Relaxed structures: F-43m CdS(110) on Fm-3m Cs2PtCl6(110)

3 cells of CdS(110) on 1 of Cs2PtCl6(110), with [1-1-2] along [1-10]; the film is strained by +0.0% and +0.0% in the plane and +0.0% along its normal. The learned potential PET-MAD placed the film on the substrate, for up to three pairs of terminations. DFT then relaxed up to 6 Å on each side of the interface, with the rest of the substrate held and the rest of the film rigid, and the same atoms of each slab alone.

The interface (33 Cd, 36 Cl, 12 Cs, 6 Pt and 33 S atoms), relaxed in r2SCAN+rVV10:
120
Lattice="7.1792 0 0 0 10.153 0 0 0 57.6" pbc="T T F"
Cl 1.934 5.071 6.66
Cl 5.24 5.074 6.655
Cs 0.004 2.634 8.319
Cl 3.589 2.735 8.299
Pt 3.588 5.075 8.3
Cl 3.586 7.416 8.296
Cs 0 7.516 8.323
Cl 1.934 5.073 9.97
Cl 5.246 5.074 9.966
Cl 1.645 -0.001 10.215
Cl 5.535 10.151 10.216
Pt 0.001 0.001 11.883
Cl 0 2.339 11.883
Cs 3.59 2.548 11.895
Cs 3.593 7.604 11.892
Cl 0 7.816 11.886
Cl 1.654 0 13.54
Cl 5.526 0 13.54
Cl 1.936 5.077 13.822
Cl 5.243 5.077 13.822
Cs 0 2.538 15.476
Cl 3.59 2.738 15.476
Pt 3.59 5.077 15.476
Cl 3.59 7.415 15.476
Cs 0 7.615 15.476
Cl 1.936 5.077 17.13
Cl 5.243 5.077 17.13
Cl 1.654 0 17.412
Cl 5.526 0 17.412
Pt 0 0 19.065
Cl 0 2.339 19.065
Cs 3.59 2.538 19.065
Cs 3.59 7.615 19.065
Cl 0 7.814 19.065
Cl 1.654 0 20.719
Cl 5.526 0 20.719
Cl 1.936 5.077 21.001
Cl 5.243 5.077 21.001
Cs 0.005 2.525 22.634
Cl 3.593 2.738 22.65
Pt 3.591 5.077 22.659
Cl 3.587 7.412 22.67
Cs 0.002 7.613 22.654
Cl 1.945 5.072 24.322
Cl 5.238 5.081 24.319
Cl 1.682 10.137 24.482
Cl 5.483 10.113 24.528
Cl 7.162 2.344 26.126
Pt 7.163 0.006 26.16
Cs 3.633 2.46 26.172
Cl 7.175 7.817 26.224
Cs 3.561 7.682 26.297
Cl 1.639 0.097 27.784
Cl 5.583 0.009 27.86
S 6.137 3.549 29.899
S 1.44 6.902 29.895
S 3.695 0.19 30.196
Cd 1.391 9.342 30.336
Cd 6.461 5.91 30.522
Cd 4.025 2.566 30.674
Cd 0.092 2.758 32.026
Cd 2.509 6.216 32.066
S 0.082 0.228 32.187
S 2.454 3.668 32.238
S 4.934 6.962 32.19
Cd 4.892 9.492 32.199
S 6.112 3.586 34.187
S 1.326 7.002 34.203
S 3.688 0.241 34.256
Cd 3.708 2.779 34.279
Cd 6.119 6.123 34.291
Cd 1.302 9.542 34.256
S 0.097 0.241 36.307
Cd 0.097 2.779 36.307
S 2.49 3.625 36.307
Cd 2.49 6.164 36.307
S 4.883 7.01 36.307
Cd 4.883 9.548 36.307
S 3.687 0.241 38.38
Cd 3.687 2.779 38.38
S 6.08 3.625 38.38
Cd 6.08 6.164 38.38
S 1.294 7.01 38.38
Cd 1.294 9.548 38.38
S 0.097 0.241 40.454
Cd 0.097 2.779 40.454
S 2.49 3.625 40.454
Cd 2.49 6.164 40.454
S 4.883 7.01 40.454
Cd 4.883 9.548 40.454
S 3.687 0.241 42.527
Cd 3.687 2.779 42.527
S 6.08 3.625 42.527
Cd 6.08 6.164 42.527
S 1.294 7.01 42.527
Cd 1.294 9.548 42.527
S 0.097 0.241 44.6
Cd 0.097 2.779 44.6
S 2.49 3.625 44.6
Cd 2.49 6.164 44.6
S 4.883 7.01 44.6
Cd 4.883 9.548 44.6
Cd 3.728 2.754 46.611
Cd 6.121 6.138 46.611
Cd 1.335 9.522 46.611
S 3.725 0.218 46.702
S 6.118 3.602 46.702
S 1.332 6.986 46.702
S 0.117 0.231 48.676
S 2.51 3.615 48.676
S 4.903 6.999 48.676
Cd 0.126 2.763 48.845
Cd 2.519 6.148 48.845
Cd 4.912 9.532 48.845
Cd 4.052 2.524 50.292
Cd 6.445 5.909 50.292
Cd 1.659 9.293 50.292
S 3.793 0.17 50.943
S 6.186 3.554 50.943
S 1.4 6.938 50.943

The strained slab of F-43m CdS(110) alone (33 Cd and 33 S atoms), relaxed in r2SCAN+rVV10:
66
Lattice="7.1792 0 0 0 10.153 0 0 0 34.56" pbc="T T F"
S 3.796 0.17 6.791
S 6.19 3.554 6.791
S 1.403 6.938 6.791
Cd 4.056 2.525 7.442
Cd 6.449 5.909 7.442
Cd 1.663 9.293 7.442
Cd 0.129 2.763 8.889
Cd 2.522 6.147 8.889
Cd 4.915 9.532 8.889
S 0.121 0.231 9.058
S 2.513 3.615 9.058
S 4.907 6.999 9.058
S 3.729 0.217 11.032
S 6.122 3.601 11.033
S 1.336 6.986 11.032
Cd 3.733 2.753 11.121
Cd 6.125 6.137 11.121
Cd 1.34 9.522 11.121
S 0.101 0.241 13.133
Cd 0.101 2.779 13.133
S 2.494 3.625 13.133
Cd 2.494 6.163 13.133
S 4.887 7.009 13.133
Cd 4.887 9.547 13.133
S 3.691 0.241 15.207
Cd 3.691 2.779 15.207
S 6.084 3.625 15.207
Cd 6.084 6.163 15.207
S 1.298 7.009 15.207
Cd 1.298 9.547 15.207
S 0.101 0.241 17.28
Cd 0.101 2.779 17.28
S 2.494 3.625 17.28
Cd 2.494 6.163 17.28
S 4.887 7.009 17.28
Cd 4.887 9.547 17.28
S 3.691 0.241 19.353
Cd 3.691 2.779 19.353
S 6.084 3.625 19.353
Cd 6.084 6.163 19.353
S 1.298 7.009 19.353
Cd 1.298 9.547 19.353
S 0.101 0.241 21.427
Cd 0.101 2.779 21.427
S 2.494 3.625 21.427
Cd 2.494 6.163 21.427
S 4.887 7.009 21.427
Cd 4.887 9.547 21.427
Cd 3.733 2.753 23.438
Cd 6.126 6.138 23.438
Cd 1.34 9.522 23.438
S 3.729 0.217 23.529
S 6.122 3.602 23.529
S 1.336 6.986 23.529
S 0.121 0.23 25.503
S 2.514 3.615 25.503
S 4.907 6.999 25.503
Cd 0.13 2.763 25.671
Cd 2.523 6.147 25.671
Cd 4.916 9.531 25.671
Cd 4.057 2.524 27.119
Cd 6.45 5.908 27.119
Cd 1.663 9.292 27.119
S 3.797 0.169 27.769
S 6.19 3.554 27.769
S 1.404 6.938 27.769
